Relaxed structures: Zn0.5625Cd0.4375Se/Zn0.5625Cd0.3125Mg0.125Se on InP(001)

Each layer is strained to the substrate's lattice, and an alloy is one quasirandom cell.

Bulk Zn0.5625Cd0.3125Mg0.125Se, strained in its (001) plane (5 Cd, 2 Mg, 16 Se and 9 Zn atoms), relaxed in r2SCAN+rVV10:
32
Lattice="8.3226 0 0 0 8.3226 0 0 0 11.5012" pbc="T T T"
Zn 0.042 4.187 0.714
Mg 4.104 4.168 0.69
Zn 0.036 8.304 0.709
Zn 4.106 8.297 0.683
Se 6.232 0.063 1.946
Se 6.299 4.126 2.016
Se 2.075 8.31 2.117
Se 2.003 4.168 2.199
Zn 2.051 2.049 3.529
Mg 6.289 2.074 3.516
Zn 2.051 6.27 3.506
Cd 6.284 6.286 3.52
Se 4.108 2.083 4.874
Se 4.046 6.248 4.902
Se 0.069 1.954 5.003
Se 0.128 6.345 5.017
Cd 4.111 0.006 6.505
Cd 0.056 4.152 6.479
Cd 4.094 4.164 6.493
Zn 0.069 8.302 6.486
Se 6.365 8.211 7.887
Se 1.969 0.005 8.044
Se 6.24 4.267 8.012
Se 2.071 4.16 8.167
Zn 2.045 2.047 9.43
Cd 6.277 2.037 9.417
Zn 2.052 6.28 9.441
Zn 6.275 6.277 9.409
Se 4.161 6.311 10.74
Se 4.045 2.004 10.823
Se 0.005 6.248 10.828
Se 0.115 2.082 10.917

A superlattice of the two layers (17 Cd, 4 Mg, 48 Se and 27 Zn atoms), relaxed in r2SCAN:
96
Lattice="8.3226 0 0 0 8.3226 0 0 0 34.6363" pbc="T T T"
Zn 0.053 0.033 0.611
Zn 4.108 0.036 0.583
Cd 4.113 4.121 0.648
Zn 0.077 4.126 0.665
Se 6.233 0.012 1.848
Se 2.089 0.104 2.01
Se 6.36 4.161 2.031
Se 1.987 4.048 2.204
Cd 6.258 6.318 3.543
Zn 2.061 2.001 3.561
Cd 6.249 2.018 3.564
Cd 2.073 6.306 3.58
Se 0.112 1.951 5.044
Se 4.04 1.963 5.022
Se 4.176 6.345 5.162
Se 8.314 6.347 5.181
Zn 0.033 0.032 6.561
Zn 4.124 0.035 6.559
Cd 0.043 4.106 6.566
Cd 4.116 4.109 6.565
Se 6.249 0.122 7.86
Se 2.066 0.005 7.979
Se 6.24 4.046 8.103
Se 2.08 4.166 8.226
Zn 2.057 2.013 9.439
Zn 6.267 2.006 9.436
Zn 2.055 6.321 9.444
Cd 6.268 6.321 9.441
Se 4.162 1.941 10.734
Se 0.001 2.051 10.826
Se 4.044 6.369 10.862
Se 0.118 6.263 10.95
Zn 0.034 4.12 12.219
Cd 4.121 4.114 12.223
Zn 0.03 0.036 12.262
Zn 4.124 0.038 12.269
Se 6.243 0.007 13.545
Se 6.352 4.167 13.622
Se 2.07 0.129 13.659
Se 1.964 4.037 13.74
Cd 2.047 6.271 15.144
Zn 2.046 2.055 15.19
Cd 6.268 2.059 15.202
Cd 6.274 6.277 15.197
Se 4.035 2.042 16.627
Se 0.117 2.07 16.709
Se 4.14 6.289 16.744
Se 0.02 6.246 16.826
Zn 0.036 0.03 18.1
Zn 4.093 0.035 18.052
Zn 0.045 4.126 18.099
Mg 4.103 4.135 18.117
Se 6.221 0.094 19.327
Se 6.306 4.079 19.42
Se 2.075 0.019 19.507
Se 1.997 4.147 19.599
Zn 2.047 2.051 20.937
Mg 6.281 2.052 20.948
Zn 2.049 6.275 20.877
Cd 6.286 6.283 20.862
Se 4.102 2.081 22.287
Se 4.052 6.248 22.268
Se 0.065 1.958 22.413
Se 0.12 6.354 22.39
Cd 0.05 4.169 23.871
Cd 4.099 4.178 23.879
Zn 0.068 8.3 23.882
Cd 4.115 8.313 23.895
Se 6.365 8.211 25.288
Se 1.971 0.004 25.436
Se 6.237 4.271 25.41
Se 2.074 4.159 25.553
Zn 2.05 2.048 26.826
Cd 6.27 2.039 26.817
Zn 2.053 6.276 26.822
Zn 6.274 6.278 26.812
Se 4.157 6.325 28.134
Se 4.044 2.011 28.238
Se 0.009 6.241 28.218
Se 0.115 2.087 28.315
Zn 0.05 4.189 29.624
Mg 4.114 4.194 29.579
Zn 0.035 8.298 29.59
Zn 4.104 8.298 29.601
Se 6.246 0.033 30.857
Se 6.292 4.128 30.917
Se 2.055 8.299 31.023
Se 2.031 4.186 31.092
Zn 2.049 2.059 32.401
Mg 6.289 2.061 32.392
Zn 2.049 6.267 32.436
Cd 6.293 6.265 32.459
Se 4.108 1.987 33.736
Se 4.046 6.333 33.849
Se 0.071 2.088 33.871
Se 0.134 6.234 33.976
